Relaxed structures: Nb3Ga2C

Films of Nb3Ga2C with (001) faces were cut to different thicknesses. Each has the bulk's composition, and bare surfaces. Indices refer to the conventional cell of the ordered crystal (P4132). The in-plane lattice was held at the bulk's, and all atoms relaxed.

Nb3Ga2C (P4132), relaxed in PBEsol:
{"group": "P4_132", "cell": {"a": 7.012}, "sites": [["C", "4a", 0.125, 0.625, 0.875], ["Ga", "8c", 0.0683, 0.0683, 0.0683], ["Nb", "12d", 0.0452, 0.875, 0.7048]]}

Nb3Ga2C (P4132), relaxed in r2SCAN+D3(BJ):
{"group": "P4_132", "cell": {"a": 7.025}, "sites": [["C", "4a", 0.125, 0.625, 0.875], ["Ga", "8c", 0.0689, 0.0689, 0.0689], ["Nb", "12d", 0.0455, 0.875, 0.7045]]}

The (001) surface of Nb3Ga2C (P4132), 3.5 Å film, relaxed in r2SCAN:
12
Lattice="7.0578 0 0 0 7.0578 0 0 0 15.872" pbc="T T F"
Nb 2.624 5.164 6.614
Ga 4.149 0.537 6.698
C 0.831 5.975 7.131
Ga 2.093 2.383 7.277
Nb 4.797 3.183 7.311
Nb 6.869 0.728 7.615
Nb 0.188 4.257 8.257
Ga 4.965 5.912 8.595
Nb 2.261 6.712 8.561
C 6.227 2.446 8.741
Ga 2.908 4.066 9.174
Nb 4.434 1.635 9.258

The (001) surface of Nb3Ga2C (P4132), 3.5 Å film, relaxed in PBEsol:
12
Lattice="7.0118 0 0 0 7.0118 0 0 0 15.872" pbc="T T F"
Nb 2.625 5.121 6.636
Ga 4.14 0.537 6.676
C 0.824 5.943 7.144
Ga 2.07 2.351 7.306
Nb 4.743 3.182 7.339
Nb 6.801 0.719 7.615
Nb 0.211 4.224 8.257
Nb 2.268 6.688 8.533
Ga 4.942 5.857 8.566
C 6.188 2.437 8.728
Nb 4.387 1.615 9.236
Ga 2.871 4.043 9.196

The (001) surface of Nb3Ga2C (P4132), 3.5 Å film, relaxed in r2SCAN+D3(BJ):
12
Lattice="7.0252 0 0 0 7.0252 0 0 0 15.872" pbc="T T F"
Nb 2.622 5.153 6.605
Ga 4.088 0.532 6.693
C 0.833 5.962 7.084
Ga 2.085 2.379 7.289
Nb 4.805 3.102 7.255
Nb 6.878 0.76 7.641
Nb 0.147 4.272 8.231
Ga 4.94 5.891 8.583
Nb 2.22 6.614 8.617
C 6.192 2.449 8.788
Ga 2.937 4.045 9.179
Nb 4.403 1.641 9.267

The (001) surface of Nb3Ga2C (P4132), 5.3 Å film, relaxed in r2SCAN:
18
Lattice="7.0578 0 0 0 7.0578 0 0 0 17.6249" pbc="T T F"
Nb 2.674 5.197 6.563
Ga 4.054 0.593 6.733
C 1.011 6.178 7.026
Ga 2.173 2.46 7.333
Nb 4.886 3.116 7.323
Nb 6.851 0.741 7.684
Nb 0.242 4.401 8.126
Ga 4.841 5.783 8.336
C 6.294 2.529 8.812
Nb 2.177 6.645 8.812
Ga 3.039 3.982 9.289
Nb 4.421 1.522 9.499
Nb 1.023 1.972 9.941
Nb 5.706 3.936 10.301
Ga 6.362 6.65 10.292
C 2.645 0.754 10.599
Ga 1.171 4.768 10.892
Nb 3.625 6.148 11.062

The (001) surface of Nb3Ga2C (P4132), 5.3 Å film, relaxed in PBEsol:
18
Lattice="7.0118 0 0 0 7.0118 0 0 0 17.6249" pbc="T T F"
Nb 2.666 5.142 6.587
Ga 4.026 0.589 6.737
C 1.007 6.134 7.032
Ga 2.145 2.423 7.348
Nb 4.839 3.109 7.337
Nb 6.798 0.739 7.69
Nb 0.244 4.371 8.129
Ga 4.815 5.754 8.336
C 6.248 2.516 8.812
Nb 2.16 6.605 8.812
Ga 3.011 3.95 9.289
Nb 4.394 1.509 9.496
Nb 1.014 1.966 9.935
Nb 5.656 3.925 10.288
Ga 6.341 6.62 10.277
C 2.631 0.746 10.593
Ga 1.164 4.739 10.888
Nb 3.622 6.099 11.038

The (001) surface of Nb3Ga2C (P4132), 5.3 Å film, relaxed in r2SCAN+D3(BJ):
18
Lattice="7.0252 0 0 0 7.0252 0 0 0 17.6249" pbc="T T F"
Nb 2.669 5.169 6.558
Ga 4.038 0.587 6.726
C 1.009 6.152 7.016
Ga 2.157 2.441 7.333
Nb 4.863 3.105 7.318
Nb 6.82 0.743 7.676
Nb 0.241 4.388 8.128
Ga 4.82 5.761 8.343
C 6.262 2.52 8.812
Nb 2.166 6.615 8.812
Ga 3.021 3.962 9.282
Nb 4.393 1.515 9.497
Nb 1.013 1.961 9.949
Nb 5.677 3.918 10.307
Ga 6.341 6.624 10.292
C 2.63 0.747 10.609
Ga 1.169 4.743 10.899
Nb 3.613 6.113 11.067

The (001) surface of Nb3Ga2C (P4132), 7.0 Å film, relaxed in r2SCAN:
24
Lattice="7.0578 0 0 0 7.0578 0 0 0 19.3779" pbc="T T F"
Nb 2.66 5.183 6.621
Ga 4.017 0.601 6.694
C 1.053 6.224 7.033
Ga 2.168 2.448 7.301
Nb 4.925 3.177 7.26
Nb 6.768 0.689 7.605
Nb 0.237 4.492 8.14
Ga 4.801 5.794 8.38
C 6.231 2.568 8.689
Nb 2.122 6.76 8.883
Ga 2.994 4.021 9.232
Nb 4.371 1.478 9.463
Nb 0.842 2.051 9.915
Ga 6.523 6.565 10.146
Nb 5.651 3.827 10.495
C 2.703 0.961 10.689
Ga 1.272 4.793 10.998
Nb 3.766 6.095 11.238
Nb 3.239 2.84 11.773
Nb 1.396 0.352 12.118
Ga 5.697 1.081 12.077
C 4.582 4.363 12.345
Ga 0.489 2.928 12.684
Nb 6.189 5.404 12.757

The (001) surface of Nb3Ga2C (P4132), 7.0 Å film, relaxed in PBEsol:
24
Lattice="7.0118 0 0 0 7.0118 0 0 0 19.3779" pbc="T T F"
Ga 3.996 0.584 6.687
Nb 2.642 5.109 6.656
C 1.055 6.186 7.051
Ga 2.143 2.391 7.334
Nb 4.867 3.159 7.269
Nb 6.741 0.713 7.609
Nb 0.245 4.448 8.159
Ga 4.771 5.757 8.364
C 6.188 2.557 8.701
Nb 2.101 6.708 8.901
Ga 2.976 3.983 9.246
Nb 4.346 1.458 9.451
Nb 0.841 2.048 9.927
Ga 6.482 6.535 10.132
Nb 5.607 3.81 10.477
C 2.682 0.948 10.677
Ga 1.265 4.761 11.014
Nb 3.751 6.07 11.219
Nb 3.236 2.793 11.769
Ga 5.649 1.115 12.044
Nb 1.361 0.346 12.109
C 4.561 4.331 12.326
Ga 0.49 2.922 12.691
Nb 6.148 5.409 12.722

The (001) surface of Nb3Ga2C (P4132), 7.0 Å film, relaxed in r2SCAN+D3(BJ):
24
Lattice="7.0252 0 0 0 7.0252 0 0 0 19.3779" pbc="T T F"
Nb 2.65 5.145 6.62
Ga 4.002 0.591 6.686
C 1.051 6.197 7.026
Ga 2.157 2.422 7.313
Nb 4.901 3.162 7.25
Nb 6.746 0.7 7.596
Nb 0.239 4.467 8.146
Ga 4.777 5.771 8.378
C 6.197 2.559 8.693
Nb 2.108 6.721 8.885
Ga 2.977 3.997 9.233
Nb 4.347 1.467 9.456
Nb 0.834 2.046 9.922
Ga 6.49 6.541 10.145
Nb 5.621 3.816 10.493
C 2.685 0.953 10.685
Ga 1.264 4.767 11
Nb 3.751 6.07 11.232
Nb 3.233 2.813 11.782
Nb 1.388 0.35 12.128
Ga 5.669 1.091 12.065
C 4.564 4.34 12.352
Ga 0.489 2.922 12.692
Nb 6.162 5.393 12.758

The (001) surface of Nb3Ga2C (P4132), 8.8 Å film, relaxed in r2SCAN:
30
Lattice="7.0578 0 0 0 7.0578 0 0 0 21.1309" pbc="T T F"
Ga 4.019 0.563 6.642
Nb 2.633 5.152 6.584
C 1.019 6.177 7.004
Ga 2.139 2.425 7.285
Nb 4.903 3.145 7.258
Nb 6.828 0.731 7.609
Nb 0.248 4.46 8.188
Ga 4.804 5.783 8.343
C 6.212 2.616 8.727
Nb 2.102 6.721 8.86
Ga 3.009 4 9.19
Nb 4.423 1.429 9.379
Nb 0.824 2.034 9.946
Ga 6.526 6.537 10.159
C 2.679 0.914 10.565
Nb 5.583 3.818 10.565
Ga 1.243 4.762 10.972
Nb 3.798 6.117 11.185
Nb 3.194 2.659 11.752
Ga 5.764 1.245 11.941
Nb 1.428 0.337 12.271
C 4.38 4.448 12.404
Ga 0.489 3.039 12.788
Nb 6.224 5.541 12.943
Nb 2.495 5.063 13.522
Ga 4.189 0.374 13.846
Nb 4.91 3.139 13.873
C 0.884 6.313 14.127
Nb 6.917 0.868 14.547
Ga 2.327 2.254 14.489

The (001) surface of Nb3Ga2C (P4132), 8.8 Å film, relaxed in PBEsol:
30
Lattice="7.0118 0 0 0 7.0118 0 0 0 21.1309" pbc="T T F"
Nb 2.631 5.088 6.622
Ga 3.991 0.557 6.65
C 1.034 6.142 7.024
Ga 2.115 2.386 7.325
Nb 4.849 3.136 7.279
Nb 6.776 0.726 7.63
Nb 0.244 4.438 8.204
Ga 4.775 5.75 8.346
C 6.175 2.604 8.736
Nb 2.086 6.677 8.878
Ga 2.997 3.967 9.213
Nb 4.402 1.417 9.381
Nb 0.823 2.022 9.953
Ga 6.491 6.496 10.154
C 2.665 0.912 10.565
Nb 5.547 3.794 10.565
Ga 1.237 4.738 10.976
Nb 3.775 6.082 11.178
Nb 3.17 2.649 11.749
Ga 5.72 1.244 11.918
Nb 1.418 0.333 12.253
C 4.357 4.422 12.395
Ga 0.491 3.022 12.785
Nb 6.191 5.503 12.926
Nb 2.479 5.023 13.501
Ga 4.139 0.362 13.806
Nb 4.889 3.096 13.852
C 0.883 6.293 14.106
Nb 6.841 0.878 14.509
Ga 2.31 2.238 14.48

The (001) surface of Nb3Ga2C (P4132), 8.8 Å film, relaxed in r2SCAN+D3(BJ):
30
Lattice="7.0252 0 0 0 7.0252 0 0 0 21.1309" pbc="T T F"
Ga 4.008 0.554 6.641
Nb 2.628 5.124 6.584
C 1.007 6.141 7.002
Ga 2.134 2.402 7.299
Nb 4.879 3.139 7.257
Nb 6.798 0.738 7.604
Nb 0.253 4.434 8.192
Ga 4.782 5.758 8.352
C 6.18 2.602 8.733
Nb 2.091 6.689 8.859
Ga 2.993 3.98 9.198
Nb 4.4 1.421 9.376
Nb 0.822 2.03 9.951
Ga 6.501 6.507 10.156
C 2.663 0.907 10.565
Nb 5.556 3.8 10.565
Ga 1.238 4.744 10.975
Nb 3.786 6.091 11.179
Nb 3.178 2.643 11.755
Ga 5.737 1.237 11.933
Nb 1.42 0.335 12.272
C 4.358 4.424 12.398
Ga 0.489 3.025 12.779
Nb 6.19 5.522 12.939
Nb 2.494 5.042 13.527
Ga 4.159 0.377 13.832
Nb 4.896 3.123 13.874
C 0.872 6.276 14.129
Nb 6.88 0.871 14.547
Ga 2.31 2.252 14.49
